Relaxed surfaces of HfNiMn3Co3 (R-3m)

Miller indices refer to the conventional cell with roughly a = 8.3 Å, c = 5.1 Å. A slab's termination, or an adsorbate's site, needn't be the most stable one. Unless it was free, the lattice is the bulk crystal's, which may come from another functional.

A (10-11) slab (9 Co, 3 Hf, 9 Mn and 3 Ni atoms, net moment 44.8 μB), relaxed in r2SCAN with the first 8 atoms held:
24
Lattice="5.1131 0 0 -1.6978 4.8229 0 0 0 25.4618" pbc="T T F"
Ni 0.859 1.213 11.685
Mn 3.415 1.213 11.685
Mn 0.01 3.624 11.685
Co 2.566 3.624 11.685
Mn 0.01 0.014 13.777
Co 2.566 0.014 13.777
Co -0.839 2.425 13.777
Hf 1.717 2.425 13.777
Co 0.878 1.239 7.501
Mn 3.399 1.218 7.562
Mn 0.02 3.611 7.562
Ni 2.535 3.58 7.559
Co 2.547 0.009 9.604
Co -0.837 2.405 9.604
Mn 1.707 2.411 9.59
Hf 3.408 4.813 9.561
Co 0.836 1.18 15.888
Mn 3.428 1.216 15.85
Mn 0.009 3.637 15.85
Ni 2.6 3.672 15.889
Co 2.591 0.019 17.814
Co -0.843 2.45 17.814
Mn 1.717 2.425 17.858
Hf 0.044 0.063 18.119

A (11-20) slab (9 Co, 3 Hf, 9 Mn and 3 Ni atoms, net moment 45.2 μB), relaxed in r2SCAN with the first 8 atoms held:
24
Lattice="5.1131 0 0 1.7174 4.8367 0 0 0 25.432" pbc="T T F"
Mn 1.708 1.209 11.673
Co 4.264 1.209 11.673
Co 2.566 3.628 11.673
Mn 5.123 3.628 11.673
Hf 0 0 13.759
Co 2.557 0 13.759
Ni 0.859 2.418 13.759
Mn 3.415 2.418 13.759
Co 4.266 1.186 7.477
Co 2.564 3.651 7.477
Mn 1.681 1.211 7.556
Mn 5.149 3.625 7.556
Mn 0 0 9.576
Ni 2.557 0 9.598
Co 0.859 2.418 9.602
Hf 3.415 2.418 9.563
Mn 1.712 1.209 15.828
Mn 5.119 3.628 15.828
Co 4.244 1.247 15.868
Co 2.587 3.589 15.868
Mn 0 0 17.845
Ni 2.557 0 17.758
Co 0.859 2.418 17.791
Hf 3.415 2.418 18.049

A (01-12) slab (15 Co, 5 Hf, 15 Mn and 5 Ni atoms, net moment 74.6 μB), relaxed in r2SCAN:
40
Lattice="5.1131 0 0 0 8.3456 0 0 0 27.0918" pbc="T T F"
Co 2.601 6.3 7.656
Mn 5.106 6.266 7.672
Hf 1.703 4.057 8.571
Mn 1.727 0.061 8.753
Co 4.284 4.226 8.822
Ni 4.248 8.308 8.768
Co 0.836 2.132 9.927
Co 0.901 6.201 9.929
Mn 3.402 6.257 9.936
Mn 3.408 2.093 9.958
Co 2.55 0.008 11.142
Mn 0.022 4.171 11.134
Ni 2.544 4.169 11.079
Hf 5.109 8.344 11.104
Mn 1.705 2.087 12.342
Co 4.263 2.085 12.343
Mn 1.712 6.259 12.347
Co 4.272 6.262 12.341
Co 0.859 4.174 13.546
Hf 3.415 4.174 13.546
Ni 0.859 8.343 13.546
Mn 3.415 8.342 13.546
Mn 0.013 2.087 14.75
Co 2.568 2.085 14.749
Mn 0.006 6.259 14.745
Co 2.559 6.262 14.751
Co 4.28 0.008 15.95
Mn 1.696 4.171 15.957
Ni 4.286 4.169 16.013
Hf 1.722 8.344 15.988
Mn 3.422 2.093 17.134
Co 0.882 2.132 17.165
Co 0.817 6.201 17.163
Mn 3.428 6.257 17.156
Mn 5.104 0.061 18.339
Co 2.546 4.226 18.269
Ni 2.582 8.308 18.323
Hf 0.014 4.057 18.521
Mn 1.725 6.266 19.42
Co 4.23 6.3 19.435

A (02-21) slab (12 Co, 4 Hf, 12 Mn and 4 Ni atoms, net moment 62.2 μB), relaxed in r2SCAN with the first 16 atoms held:
32
Lattice="5.9097 0 0 -0.0169 5.9097 0 0 0 25.3419" pbc="T T F"
Mn 0 2.946 10.455
Hf 2.955 2.946 10.455
Mn -0.008 5.901 10.455
Mn 2.946 5.901 10.455
Co 1.486 1.465 11.932
Ni 4.441 1.465 11.932
Co 1.477 4.42 11.932
Co 4.432 4.42 11.932
Mn 0.008 2.938 13.41
Mn 2.963 2.938 13.41
Hf 0 5.893 13.41
Mn 2.955 5.893 13.41
Co 1.494 1.456 14.887
Co 4.449 1.456 14.887
Ni 1.486 4.411 14.887
Co 4.441 4.411 14.887
Hf 5.878 0.031 7.424
Mn 2.972 2.929 7.485
Mn -0.007 2.959 7.568
Mn 2.933 5.909 7.568
Co 1.449 1.439 8.909
Co 4.46 1.445 8.911
Ni 1.442 4.455 8.925
Co 4.458 4.456 8.909
Mn 0.001 5.892 16.239
Mn 0.027 2.927 16.367
Mn 2.966 5.875 16.367
Hf 2.986 2.915 16.517
Ni 4.601 1.305 17.73
Co 1.332 1.23 17.784
Co 1.267 4.629 17.809
Co 4.667 4.574 17.784
